Relaxed structures: Fm-3m LuS(100) on Fd-3m LiZn(100)

5 cells of LuS(100) on 4 of LiZn(100), with [031] along [011]; the film is strained by +1.8% and +1.8% in the plane and −0.2% along its normal. The learned potential PET-MAD placed the film on the substrate, for up to three pairs of terminations. DFT then relaxed up to 6 Å on each side of the interface, with the rest of the substrate held and the rest of the film rigid, and the same atoms of each slab alone.

The interface (32 Li, 25 Lu, 25 S and 32 Zn atoms), relaxed in r2SCAN+rVV10:
114
Lattice="8.5933 0 0 0 8.5933 0 0 0 38.4" pbc="T T F"
Li 2.146 0.003 7.199
Li 6.443 0.003 7.199
Li 2.146 4.3 7.199
Li 6.443 4.3 7.199
Zn 4.291 2.149 7.639
Zn 8.587 2.149 7.639
Zn 4.291 6.446 7.639
Zn 8.587 6.446 7.639
Zn 4.295 0.001 8.94
Zn 8.592 0.001 8.94
Zn 4.295 4.298 8.94
Zn 8.592 4.298 8.94
Li 2.146 2.151 9.036
Li 6.443 2.151 9.036
Li 2.146 6.447 9.036
Li 6.443 6.447 9.036
Zn 2.148 0.002 10.457
Zn 6.445 0.002 10.457
Li 0 2.149 10.54
Li 4.296 2.149 10.54
Zn 2.148 4.298 10.457
Zn 6.445 4.298 10.457
Li 0 6.446 10.54
Li 4.296 6.446 10.54
Li 0.001 0 11.97
Li 4.298 0 11.97
Zn 2.147 2.148 11.976
Zn 6.444 2.148 11.976
Li 0.001 4.297 11.97
Li 4.298 4.297 11.97
Zn 2.147 6.445 11.976
Zn 6.444 6.445 11.976
Zn 4.283 2.109 13.487
Zn 0.019 2.192 13.481
Li 2.084 4.307 13.51
Li 6.414 4.311 13.456
Zn 4.271 6.396 13.494
Zn 0.015 6.494 13.501
Li 2.217 8.582 13.483
Li 6.464 8.585 13.461
Li 6.445 2.165 14.866
Zn 0.135 0.075 14.968
Li 2.156 2.128 15.011
Zn 4.171 4.235 15.001
Zn 8.516 4.425 15.031
Li 6.415 6.442 14.966
Zn 4.363 8.45 15.045
Li 2.157 6.458 15.051
Zn 6.627 0.009 16.342
Li 4.29 1.997 16.32
Li 0.025 2.289 16.311
Zn 6.272 4.304 16.385
Li 0.037 6.609 16.565
Zn 1.938 4.308 16.742
Li 4.196 6.274 16.694
Zn 2.424 8.564 16.806
Zn 6.47 2.151 17.615
Zn 2.145 2.15 17.89
Zn 6.465 6.451 17.857
Li 0.042 0.413 18.111
Li 4.274 3.808 18.139
Li 8.134 4.361 18.133
Zn 1.99 6.437 18.122
Li 4.873 8.568 18.158
Lu 2.925 0.476 20.364
Lu 6.483 2.143 20.446
Lu 1.439 3.811 20.38
Lu 4.861 5.684 20.431
Lu 8.13 7.177 20.434
S 0.391 1.201 20.48
S 3.977 3.075 20.486
S 7.423 4.634 20.496
S 5.546 8.239 20.498
S 2.211 6.436 20.564
S 3.04 0.434 23.105
Lu 0.46 1.268 23.115
S 6.481 2.139 23.14
Lu 3.91 3.016 23.117
S 1.332 3.843 23.109
Lu 7.356 4.721 23.121
S 4.774 5.585 23.122
Lu 2.184 6.432 23.148
S 8.194 7.287 23.122
Lu 5.613 8.147 23.118
Lu 3.045 0.421 25.812
S 0.467 1.28 25.812
Lu 6.482 2.139 25.812
S 3.904 2.999 25.812
Lu 1.326 3.858 25.812
S 7.341 4.718 25.812
Lu 4.763 5.577 25.812
S 2.185 6.436 25.812
Lu 8.2 7.295 25.812
S 5.622 8.155 25.812
S 3.046 0.423 28.442
S 6.483 2.142 28.442
S 1.327 3.86 28.442
S 4.764 5.579 28.442
S 8.201 7.298 28.442
Lu 0.469 1.281 28.501
Lu 3.906 2.999 28.501
Lu 7.343 4.718 28.501
Lu 2.188 6.437 28.501
Lu 5.625 8.155 28.501
Lu 3.051 0.418 30.998
Lu 6.488 2.137 30.998
Lu 1.332 3.856 30.998
Lu 4.769 5.574 30.998
Lu 8.207 7.293 30.998
S 0.473 1.28 31.294
S 3.91 2.998 31.294
S 7.348 4.717 31.294
S 2.192 6.436 31.294
S 5.629 8.154 31.294

The strained slab of Fm-3m LuS(100) alone (25 Lu and 25 S atoms), relaxed in r2SCAN+rVV10:
50
Lattice="8.5933 0 0 0 8.5933 0 0 0 24" pbc="T T F"
S 0.436 1.295 6.498
S 3.873 3.013 6.498
S 7.311 4.732 6.498
S 2.155 6.451 6.498
S 5.592 8.169 6.498
Lu 3.014 0.436 6.86
Lu 6.451 2.154 6.86
Lu 1.295 3.873 6.86
Lu 4.733 5.592 6.86
Lu 8.17 7.31 6.86
Lu 0.435 1.296 9.257
Lu 3.872 3.014 9.257
Lu 7.31 4.733 9.257
Lu 2.154 6.452 9.257
Lu 5.591 8.17 9.257
S 3.013 0.436 9.396
S 6.45 2.155 9.396
S 1.294 3.874 9.396
S 4.732 5.593 9.396
S 8.169 7.311 9.396
Lu 3.012 0.437 12.001
S 0.434 1.296 12.001
Lu 6.45 2.155 12.001
S 3.872 3.015 12.001
Lu 1.294 3.874 12.001
S 7.309 4.733 12.001
Lu 4.731 5.593 12.001
S 2.153 6.452 12.001
Lu 8.168 7.311 12.001
S 5.59 8.171 12.001
S 3.013 0.439 14.631
S 6.45 2.157 14.631
S 1.294 3.876 14.631
S 4.732 5.595 14.631
S 8.169 7.313 14.631
Lu 0.437 1.296 14.689
Lu 3.874 3.015 14.689
Lu 7.311 4.734 14.689
Lu 2.155 6.452 14.689
Lu 5.593 8.171 14.689
Lu 3.018 0.434 17.187
Lu 6.456 2.153 17.187
Lu 1.3 3.871 17.187
Lu 4.737 5.59 17.187
Lu 8.174 7.309 17.187
S 0.441 1.296 17.483
S 3.878 3.014 17.483
S 7.316 4.733 17.483
S 2.159 6.452 17.483
S 5.597 8.17 17.483
